Relaxed structures: P4mm PbTiO3(210) on Pnma MoO3(100)

2 cells of PbTiO3(210) on 5 of MoO3(100), with [001] along [02-1]; the film is strained by +2.4% and −2.5% in the plane and +0.4% along its normal. The learned potential PET-MAD placed the film on the substrate, for up to three pairs of terminations. DFT then relaxed up to 6 Å on each side of the interface, with the rest of the substrate held and the rest of the film rigid, and the same atoms of each slab alone.

The interface (30 Mo, 156 O, 22 Pb and 22 Ti atoms), relaxed in r2SCAN+rVV10:
230
Lattice="-7.3737 3.9015 0 -3.6869 -7.8029 0 0 0 53.76" pbc="T T F"
O -10.141 -3.789 6.801
O -6.455 -3.789 6.801
O -2.768 -3.789 6.801
O -6.455 0.112 6.801
O -2.768 0.112 6.801
Mo -10.141 -3.619 8.457
Mo -6.454 -3.619 8.457
Mo -2.768 -3.619 8.457
Mo -6.454 0.282 8.457
Mo -2.768 0.282 8.457
O -6.456 -5.787 8.674
O -2.769 -5.787 8.674
O -6.456 -1.886 8.674
O -2.769 -1.886 8.674
O -6.456 2.015 8.674
O -8.299 -3.917 8.998
O -4.612 -3.917 8.998
O -8.299 -0.015 8.998
O -4.612 -0.015 8.998
O -0.925 -0.015 8.998
O -10.143 -3.9 10.835
O -6.456 -3.9 10.835
O -2.77 -3.9 10.835
O -6.456 0.001 10.835
O -2.77 0.001 10.835
O -4.614 -5.923 11.135
O -8.301 -2.022 11.135
O -4.614 -2.022 11.135
O -8.3 1.88 11.135
O -4.614 1.88 11.135
Mo -8.297 -4.194 11.363
Mo -4.61 -4.194 11.363
Mo -8.297 -0.292 11.363
Mo -4.61 -0.292 11.363
Mo -0.923 -0.292 11.363
O -8.296 -4.035 13.028
O -4.609 -4.035 13.028
O -8.296 -0.134 13.028
O -4.609 -0.134 13.028
O -0.922 -0.134 13.028
O -6.452 -5.986 13.623
O -10.139 -2.085 13.623
O -6.452 -2.085 13.623
O -2.765 -2.085 13.623
O -6.452 1.817 13.623
Mo -6.452 -6.152 15.289
Mo -10.139 -2.25 15.289
Mo -6.452 -2.25 15.289
Mo -2.765 -2.25 15.289
Mo -6.452 1.651 15.289
O -10.139 -3.984 15.511
O -6.452 -3.984 15.511
O -2.765 -3.984 15.511
O -6.452 -0.082 15.511
O -2.765 -0.082 15.511
O -4.609 -5.853 15.819
O -8.296 -1.951 15.819
O -4.609 -1.951 15.819
O -0.922 -1.951 15.819
O -4.609 1.95 15.819
O -6.452 -5.852 17.64
O -2.765 -5.852 17.64
O -6.452 -1.95 17.64
O -2.765 -1.95 17.64
O -6.452 1.951 17.64
O -8.296 -3.819 17.948
O -4.609 -3.819 17.948
O -8.296 0.082 17.948
O -4.609 0.082 17.948
O -0.922 0.082 17.948
Mo -4.609 -5.553 18.17
Mo -8.296 -1.651 18.17
Mo -4.609 -1.651 18.17
Mo -0.922 -1.651 18.17
Mo -4.609 2.25 18.17
O -4.609 -5.718 19.836
O -8.296 -1.817 19.836
O -4.609 -1.817 19.836
O -0.922 -1.817 19.836
O -4.609 2.085 19.836
O -10.139 -3.767 20.431
O -6.452 -3.767 20.431
O -2.765 -3.767 20.431
O -6.452 0.134 20.431
O -2.765 0.134 20.431
Mo -10.144 -3.621 22.093
Mo -6.463 -3.615 22.095
Mo -2.771 -3.616 22.094
Mo -6.469 0.288 22.092
Mo -2.781 0.291 22.094
O -6.468 -5.779 22.317
O -2.776 -5.79 22.324
O -6.473 -1.883 22.324
O -2.771 -1.885 22.314
O -6.467 2.022 22.329
O -4.624 -3.899 22.632
O -8.305 -0.013 22.631
O -4.628 -0.008 22.614
O -0.923 -0.005 22.648
O -8.312 -3.907 22.669
O -2.769 -3.949 24.441
O -2.799 -0.037 24.365
O -10.14 -3.932 24.541
O -6.479 -3.936 24.461
O -6.465 -0.039 24.46
O -4.629 -5.957 24.731
O -4.632 1.877 24.723
O -4.623 -2.069 24.815
O -8.305 1.852 24.771
O -8.302 -2.072 24.865
Mo -0.971 -0.309 24.945
Mo -8.303 -4.213 25.004
Mo -4.609 -4.22 24.967
Mo -8.304 -0.314 25.003
Mo -4.619 -0.322 24.968
O -4.595 -4.091 26.635
O -4.521 -0.067 26.611
O -1.196 -0.108 26.602
O -8.208 -4.205 26.733
O -8.313 -0.108 26.658
O -10.382 -2.834 27.882
O -6.259 -5.786 28.194
O -6.467 -1.19 28.537
Ti -4.61 -6.781 28.603
Ti -7.872 -5.114 28.564
O -2.694 -3.066 28.597
Pb -8.838 -1.421 29.093
O -5.292 1.455 29.154
Pb -4.899 -3.265 29.28
O -1.421 -0.531 29.394
O -7.831 -3.962 29.94
Ti -5.905 -0.314 29.944
Ti -2.039 -2.243 30.035
O -4.259 -5.792 30.12
O -4.237 -1.1 30.198
O -7.815 0.813 30.232
O -3.116 -3.538 31.138
O -6.817 -1.615 31.119
Pb -6.465 2.853 31.086
Pb -2.856 0.852 31.171
O -9.4 -2.214 31.83
Ti -3.588 -5.275 31.882
O -5.715 -4.106 31.881
Ti -7.278 -3.293 31.892
O -2.027 -1.191 31.928
O -5.678 0.798 31.91
Pb -4.188 -2.119 32.726
Pb -7.865 -0.151 32.709
O -4.642 -6.667 32.77
O -8.313 -4.709 32.753
O -3.516 -4.337 33.635
O -7.203 -2.386 33.635
Ti -1.365 -0.613 33.642
O -3.512 0.505 33.641
Ti -5.051 1.338 33.642
O -7.199 2.456 33.641
Pb -5.658 -5.213 34.518
Pb -9.345 -3.262 34.518
O -2.425 -1.998 34.524
O -6.112 -0.047 34.524
Ti -2.839 -3.734 35.391
O -4.987 -2.616 35.39
Ti -6.526 -1.783 35.391
O -8.674 -0.665 35.39
O -1.304 0.345 35.385
O -4.991 2.296 35.385
O -3.9 -5.119 36.274
O -7.587 -3.168 36.274
Pb -3.446 -0.531 36.268
Pb -7.132 1.419 36.268
Ti -4.314 -6.855 37.141
O -6.462 -5.737 37.14
Ti -8.001 -4.904 37.141
O -10.148 -3.786 37.14
O -2.779 -2.776 37.134
O -6.466 -0.825 37.134
Pb -4.92 -3.652 38.017
Pb -8.607 -1.702 38.017
O -1.688 -0.437 38.024
O -5.375 1.514 38.024
O -4.253 -5.897 38.884
O -7.94 -3.946 38.884
Ti -2.102 -2.173 38.891
O -4.249 -1.055 38.89
Ti -5.789 -0.222 38.891
O -7.936 0.895 38.89
O -3.163 -3.558 39.774
O -6.85 -1.608 39.774
Pb -2.708 1.029 39.767
Pb -6.395 2.98 39.767
Ti -3.577 -5.294 40.641
O -5.724 -4.176 40.64
Ti -7.264 -3.344 40.641
O -9.411 -2.226 40.64
O -2.041 -1.215 40.634
O -5.728 0.735 40.634
O -4.638 -6.68 41.524
O -8.324 -4.729 41.524
Pb -4.183 -2.092 41.517
Pb -7.87 -0.141 41.517
O -3.483 0.54 42.347
O -7.17 2.491 42.347
O -3.526 -4.379 42.405
O -7.212 -2.428 42.405
Ti -1.378 -0.653 42.383
Ti -5.065 1.297 42.383
Pb -5.705 -5.164 43.111
Pb -9.392 -3.213 43.111
O -2.391 -2.037 43.185
O -6.078 -0.086 43.185
O -1.293 0.343 44.086
O -4.98 2.294 44.086
Ti -2.792 -3.586 44.218
Ti -6.479 -1.635 44.218
O -4.954 -2.663 44.262
O -8.641 -0.712 44.262
O -3.756 -5.011 45.324
O -7.443 -3.061 45.324
Pb -3.314 -0.482 45.577
Pb -7 1.469 45.577
Ti -4.312 -6.855 45.687
Ti -7.999 -4.904 45.687
O -6.263 -5.485 45.797
O -9.95 -3.534 45.797
O -2.689 -2.694 45.806
O -6.376 -0.743 45.806
Pb -5.08 -3.525 46.438
Pb -8.767 -1.574 46.438
O -1.508 -0.025 46.847
O -5.195 1.926 46.847

The strained slab of P4mm PbTiO3(210) alone (66 O, 22 Pb and 22 Ti atoms), relaxed in r2SCAN+rVV10:
110
Lattice="-7.3737 3.9015 0 -3.6869 -7.8029 0 0 0 32" pbc="T T F"
O -10.486 -3.16 6.528
O -6.334 -5.78 6.722
O -6.595 -1.185 7.143
Ti -4.684 -6.842 7.242
Ti -7.952 -5.171 7.206
O -2.713 -3.199 7.195
Pb -8.906 -1.47 7.735
O -5.287 1.361 7.792
Pb -4.926 -3.334 7.887
O -1.61 -0.581 7.942
O -7.868 -4.047 8.568
Ti -2.106 -2.313 8.631
Ti -5.984 -0.393 8.569
O -4.309 -5.851 8.723
O -4.327 -1.209 8.785
O -7.878 0.773 8.838
O -3.189 -3.597 9.733
O -6.912 -1.673 9.724
Pb -6.542 2.806 9.742
Pb -2.929 0.785 9.799
O -9.468 -2.271 10.443
Ti -3.646 -5.322 10.516
O -5.77 -4.159 10.479
Ti -7.329 -3.345 10.526
O -2.069 -1.244 10.53
O -5.739 0.742 10.525
O -4.703 -6.721 11.378
O -8.378 -4.763 11.362
Pb -4.256 -2.16 11.356
Pb -7.932 -0.192 11.353
O -3.571 -4.389 12.254
O -7.258 -2.438 12.254
Ti -1.419 -0.665 12.261
O -3.567 0.453 12.26
Ti -5.106 1.286 12.261
O -7.254 2.404 12.26
Pb -5.712 -5.266 13.137
Pb -9.399 -3.315 13.137
O -2.48 -2.05 13.144
O -6.167 -0.099 13.144
Ti -2.894 -3.786 14.011
O -5.042 -2.668 14.01
Ti -6.581 -1.835 14.011
O -8.728 -0.718 14.01
O -1.359 0.293 14.004
O -5.046 2.244 14.004
O -3.955 -5.171 14.894
O -7.642 -3.221 14.894
Pb -3.5 -0.584 14.887
Pb -7.187 1.367 14.887
Ti -4.369 -6.907 15.761
O -6.516 -5.79 15.76
Ti -8.056 -4.957 15.761
O -10.203 -3.839 15.76
O -2.834 -2.828 15.754
O -6.52 -0.878 15.754
Pb -4.975 -3.705 16.637
Pb -8.662 -1.754 16.637
O -1.743 -0.49 16.643
O -5.429 1.461 16.643
O -4.308 -5.949 17.504
O -7.995 -3.999 17.504
Ti -2.157 -2.225 17.511
O -4.304 -1.108 17.51
Ti -5.844 -0.275 17.511
O -7.991 0.843 17.51
O -3.217 -3.611 18.393
O -6.904 -1.66 18.393
Pb -2.763 0.977 18.387
Pb -6.45 2.928 18.387
Ti -3.631 -5.347 19.26
O -5.779 -4.229 19.259
Ti -7.318 -3.396 19.26
O -9.466 -2.278 19.259
O -2.096 -1.268 19.253
O -5.783 0.683 19.253
O -4.692 -6.732 20.143
O -8.379 -4.781 20.143
Pb -4.238 -2.144 20.137
Pb -7.925 -0.194 20.137
O -3.58 -4.431 21.025
O -7.267 -2.481 21.025
Ti -1.433 -0.706 21.002
O -3.538 0.488 20.966
Ti -5.12 1.245 21.002
O -7.225 2.439 20.966
Pb -5.76 -5.216 21.73
Pb -9.447 -3.265 21.73
O -2.446 -2.089 21.805
O -6.133 -0.138 21.805
O -1.348 0.291 22.705
O -5.035 2.241 22.705
Ti -2.846 -3.639 22.838
Ti -6.533 -1.688 22.838
O -5.008 -2.715 22.881
O -8.695 -0.764 22.881
O -3.811 -5.064 23.944
O -7.498 -3.113 23.944
Pb -3.368 -0.534 24.197
Pb -7.055 1.417 24.197
Ti -4.367 -6.907 24.306
Ti -8.054 -4.957 24.306
O -6.318 -5.537 24.417
O -10.005 -3.587 24.417
O -2.744 -2.746 24.426
O -6.431 -0.795 24.426
Pb -5.135 -3.577 25.058
Pb -8.822 -1.627 25.058
O -1.563 -0.077 25.467
O -5.25 1.873 25.467

The interface (30 Mo, 156 O, 22 Pb and 22 Ti atoms), relaxed in r2SCAN+rVV10:
230
Lattice="-7.3737 3.9015 0 -3.6869 -7.8029 0 0 0 53.76" pbc="T T F"
O -10.141 -3.789 6.547
O -6.455 -3.789 6.547
O -2.768 -3.789 6.547
O -6.455 0.112 6.547
O -2.768 0.112 6.547
Mo -10.141 -3.619 8.204
Mo -6.454 -3.619 8.204
Mo -2.768 -3.619 8.204
Mo -6.454 0.282 8.204
Mo -2.768 0.282 8.204
O -6.456 -5.787 8.42
O -2.769 -5.787 8.42
O -6.456 -1.886 8.42
O -2.769 -1.886 8.42
O -6.456 2.015 8.42
O -8.299 -3.917 8.745
O -4.612 -3.917 8.745
O -8.299 -0.015 8.745
O -4.612 -0.015 8.745
O -0.925 -0.015 8.745
O -10.143 -3.9 10.582
O -6.456 -3.9 10.582
O -2.77 -3.9 10.582
O -6.456 0.001 10.582
O -2.77 0.001 10.582
O -4.614 -5.923 10.881
O -8.301 -2.022 10.881
O -4.614 -2.022 10.881
O -8.3 1.88 10.881
O -4.614 1.88 10.881
Mo -8.297 -4.194 11.109
Mo -4.61 -4.194 11.109
Mo -8.297 -0.292 11.109
Mo -4.61 -0.292 11.109
Mo -0.923 -0.292 11.109
O -8.296 -4.035 12.774
O -4.609 -4.035 12.774
O -8.296 -0.134 12.774
O -4.609 -0.134 12.774
O -0.922 -0.134 12.774
O -6.452 -5.986 13.369
O -10.139 -2.085 13.369
O -6.452 -2.085 13.369
O -2.765 -2.085 13.369
O -6.452 1.817 13.369
Mo -6.452 -6.152 15.035
Mo -10.139 -2.25 15.035
Mo -6.452 -2.25 15.035
Mo -2.765 -2.25 15.035
Mo -6.452 1.651 15.035
O -10.139 -3.984 15.257
O -6.452 -3.984 15.257
O -2.765 -3.984 15.257
O -6.452 -0.082 15.257
O -2.765 -0.082 15.257
O -4.609 -5.853 15.565
O -8.296 -1.951 15.565
O -4.609 -1.951 15.565
O -0.922 -1.951 15.565
O -4.609 1.95 15.565
O -6.452 -5.852 17.386
O -2.765 -5.852 17.386
O -6.452 -1.95 17.386
O -2.765 -1.95 17.386
O -6.452 1.951 17.386
O -8.296 -3.819 17.694
O -4.609 -3.819 17.694
O -8.296 0.082 17.694
O -4.609 0.082 17.694
O -0.922 0.082 17.694
Mo -4.609 -5.553 17.916
Mo -8.296 -1.651 17.916
Mo -4.609 -1.651 17.916
Mo -0.922 -1.651 17.916
Mo -4.609 2.25 17.916
O -4.609 -5.718 19.582
O -8.296 -1.817 19.582
O -4.609 -1.817 19.582
O -0.922 -1.817 19.582
O -4.609 2.085 19.582
O -10.139 -3.767 20.177
O -6.452 -3.767 20.177
O -2.765 -3.767 20.177
O -6.452 0.134 20.177
O -2.765 0.134 20.177
Mo -10.144 -3.606 21.838
Mo -6.46 -3.603 21.839
Mo -2.765 -3.612 21.839
Mo -6.462 0.296 21.84
Mo -2.769 0.295 21.838
O -6.454 -5.776 22.06
O -2.78 -5.773 22.073
O -6.459 -1.871 22.06
O -2.766 -1.879 22.069
O -6.461 2.029 22.066
O -8.307 -3.885 22.366
O -4.608 -3.886 22.394
O -8.306 -0.002 22.39
O -4.614 -0.001 22.37
O -0.925 -0.002 22.383
O -10.142 -3.908 24.226
O -6.469 -3.905 24.154
O -6.454 -0.016 24.164
O -2.775 -0.016 24.18
O -2.771 -3.917 24.281
O -4.624 -5.942 24.467
O -8.3 1.882 24.527
O -4.613 1.883 24.454
O -8.298 -2.031 24.605
O -4.611 -2.028 24.582
Mo -8.292 -4.19 24.737
Mo -4.631 -4.208 24.704
Mo -4.62 -0.277 24.706
Mo -0.93 -0.279 24.72
Mo -8.283 -0.281 24.767
O -8.249 -4.128 26.413
O -4.799 -4.099 26.372
O -0.975 -0.088 26.392
O -8.14 -0.046 26.412
O -4.633 -0.033 26.367
O -2.764 -4.414 28.344
Pb -3.94 -2.556 28.418
O -6.775 -2.215 28.44
Pb -2.875 0.785 28.814
Pb -6.226 2.894 28.823
O -2.061 -1.403 29.469
O -5.493 0.558 29.496
O -5.167 -4.161 29.568
Pb -7.58 -0.484 29.637
Ti -3.323 -5.49 29.681
Ti -6.85 -3.478 29.694
O -9.294 -2.787 29.664
O -7.858 -5.074 29.917
O -4.615 -6.847 30.008
O -6.938 2.516 30.962
Ti -1.354 -0.852 31.055
O -6.992 -2.498 31.238
O -3.246 0.372 31.172
Ti -4.912 1.083 31.187
O -3.128 -4.711 31.312
O -5.871 -0.158 32.138
Pb -5.473 -5.371 32.175
Pb -9.267 -3.367 32.16
O -2.035 -2.164 32.171
O -4.738 2.253 32.849
Ti -2.578 -3.86 32.938
O -1.027 0.309 32.875
O -4.725 -2.713 32.976
Ti -6.285 -1.909 32.964
O -8.402 -0.778 33.069
Pb -3.227 -0.713 33.777
Pb -6.962 1.266 33.79
O -3.672 -5.208 33.887
O -7.32 -3.284 33.861
Ti -4.093 -6.957 34.683
O -6.24 -5.839 34.682
Ti -7.779 -5.006 34.683
O -9.927 -3.889 34.682
O -2.557 -2.878 34.676
O -6.244 -0.928 34.676
Pb -4.699 -3.755 35.56
Pb -8.386 -1.804 35.56
O -1.466 -0.539 35.566
O -5.153 1.411 35.566
O -4.032 -5.999 36.426
O -7.719 -4.049 36.426
Ti -1.88 -2.275 36.433
O -4.028 -1.158 36.432
Ti -5.567 -0.325 36.433
O -7.715 0.793 36.432
O -2.941 -3.661 37.316
O -6.628 -1.71 37.316
Pb -2.487 0.927 37.309
Pb -6.174 2.878 37.309
Ti -3.355 -5.396 38.183
O -5.503 -4.279 38.182
Ti -7.042 -3.446 38.183
O -9.19 -2.328 38.182
O -1.82 -1.318 38.176
O -5.507 0.633 38.176
O -4.416 -6.782 39.066
O -8.103 -4.831 39.066
Pb -3.961 -2.194 39.059
Pb -7.648 -0.243 39.059
O -3.295 -4.439 39.926
O -6.982 -2.488 39.926
Ti -1.143 -0.715 39.933
O -3.291 0.403 39.932
Ti -4.83 1.236 39.933
O -6.977 2.354 39.932
Pb -5.436 -5.315 40.809
Pb -9.123 -3.365 40.809
O -2.204 -2.1 40.816
O -5.891 -0.149 40.816
Ti -2.618 -3.836 41.683
O -4.765 -2.718 41.682
Ti -6.305 -1.885 41.683
O -8.452 -0.767 41.682
O -1.083 0.243 41.676
O -4.769 2.194 41.676
O -3.688 -5.212 42.594
O -7.375 -3.261 42.594
Pb -3.258 -0.653 42.598
Pb -6.944 1.298 42.598
Ti -4.127 -7.007 43.42
Ti -7.814 -5.056 43.42
O -2.58 -2.896 43.397
O -6.267 -0.945 43.397
O -6.219 -5.807 43.458
O -9.906 -3.856 43.458
Pb -4.707 -3.663 44.166
Pb -8.394 -1.712 44.166
O -1.471 -0.54 44.228
O -5.157 1.411 44.228
O -3.924 -1.071 45.126
O -7.611 0.88 45.126
O -4.02 -6.083 45.254
O -7.707 -4.132 45.254
Ti -1.86 -2.224 45.307
Ti -5.547 -0.273 45.307
O -2.844 -3.719 46.042
O -6.531 -1.768 46.042
Pb -2.685 0.696 46.165
Pb -6.371 2.647 46.165
Ti -3.354 -5.277 46.705
Ti -7.04 -3.326 46.705
O -1.557 -1.227 46.758
O -5.244 0.724 46.758
O -5.618 -4.281 47.15
O -9.305 -2.33 47.15

The strained slab of P4mm PbTiO3(210) alone (66 O, 22 Pb and 22 Ti atoms), relaxed in r2SCAN+rVV10:
110
Lattice="-7.3737 3.9015 0 -3.6869 -7.8029 0 0 0 32" pbc="T T F"
O -2.682 -4.413 6.637
Pb -3.843 -2.587 6.559
O -6.825 -2.193 6.761
Pb -2.962 0.785 7.117
Pb -6.204 2.958 7.13
O -5.099 -4.108 7.771
O -2.184 -1.417 7.761
O -5.508 0.602 7.798
Ti -3.358 -5.46 7.967
Ti -6.788 -3.456 7.99
O -9.349 -2.769 7.994
Pb -7.59 -0.484 8.05
O -4.667 -6.831 8.236
O -7.823 -5.042 8.168
O -6.99 2.539 9.203
Ti -1.406 -0.844 9.337
O -6.978 -2.492 9.542
O -3.261 0.394 9.46
Ti -4.932 1.093 9.508
O -3.166 -4.712 9.613
O -5.889 -0.153 10.429
Pb -5.492 -5.374 10.49
Pb -9.289 -3.325 10.461
O -2.049 -2.157 10.455
O -4.756 2.256 11.139
Ti -2.6 -3.851 11.236
O -1.049 0.313 11.152
O -4.727 -2.711 11.282
Ti -6.288 -1.915 11.276
O -8.424 -0.768 11.352
Pb -3.245 -0.702 12.098
Pb -6.983 1.276 12.11
O -3.689 -5.211 12.178
O -7.322 -3.285 12.159
Ti -4.107 -6.955 12.982
O -6.254 -5.837 12.98
Ti -7.794 -5.004 12.982
O -9.941 -3.886 12.98
O -2.572 -2.876 12.975
O -6.259 -0.925 12.975
Pb -4.713 -3.753 13.858
Pb -8.4 -1.802 13.858
O -1.481 -0.537 13.864
O -5.168 1.413 13.864
O -4.046 -5.997 14.725
O -7.733 -4.047 14.725
Ti -1.895 -2.273 14.731
O -4.042 -1.156 14.73
Ti -5.582 -0.322 14.731
O -7.729 0.795 14.73
O -2.956 -3.659 15.614
O -6.642 -1.708 15.614
Pb -2.501 0.929 15.608
Pb -6.188 2.88 15.608
Ti -3.37 -5.394 16.481
O -5.517 -4.277 16.48
Ti -7.056 -3.444 16.481
O -9.204 -2.326 16.48
O -1.834 -1.315 16.474
O -5.521 0.635 16.474
O -4.43 -6.78 17.364
O -8.117 -4.829 17.364
Pb -3.976 -2.192 17.358
Pb -7.663 -0.241 17.358
O -3.309 -4.437 18.224
O -6.996 -2.486 18.224
Ti -1.157 -0.713 18.231
O -3.305 0.405 18.23
Ti -4.844 1.238 18.231
O -6.992 2.356 18.23
Pb -5.451 -5.313 19.107
Pb -9.137 -3.362 19.107
O -2.218 -2.098 19.114
O -5.905 -0.147 19.114
Ti -2.632 -3.834 19.981
O -4.78 -2.716 19.98
Ti -6.319 -1.883 19.981
O -8.466 -0.765 19.98
O -1.097 0.245 19.974
O -4.784 2.196 19.974
O -3.702 -5.21 20.892
O -7.389 -3.259 20.892
Pb -3.272 -0.651 20.896
Pb -6.959 1.3 20.896
Ti -4.141 -7.005 21.718
Ti -7.828 -5.054 21.718
O -2.595 -2.893 21.695
O -6.282 -0.943 21.695
O -6.234 -5.805 21.756
O -9.921 -3.854 21.756
Pb -4.722 -3.661 22.464
Pb -8.408 -1.71 22.464
O -1.485 -0.538 22.527
O -5.172 1.413 22.527
O -3.939 -1.069 23.425
O -7.626 0.882 23.425
O -4.034 -6.081 23.553
O -7.721 -4.13 23.553
Ti -1.875 -2.222 23.605
Ti -5.562 -0.271 23.605
O -2.858 -3.717 24.34
O -6.545 -1.766 24.34
Pb -2.699 0.698 24.463
Pb -6.386 2.649 24.463
Ti -3.368 -5.274 25.003
Ti -7.055 -3.324 25.003
O -1.571 -1.225 25.056
O -5.258 0.726 25.056
O -5.633 -4.279 25.448
O -9.32 -2.328 25.448
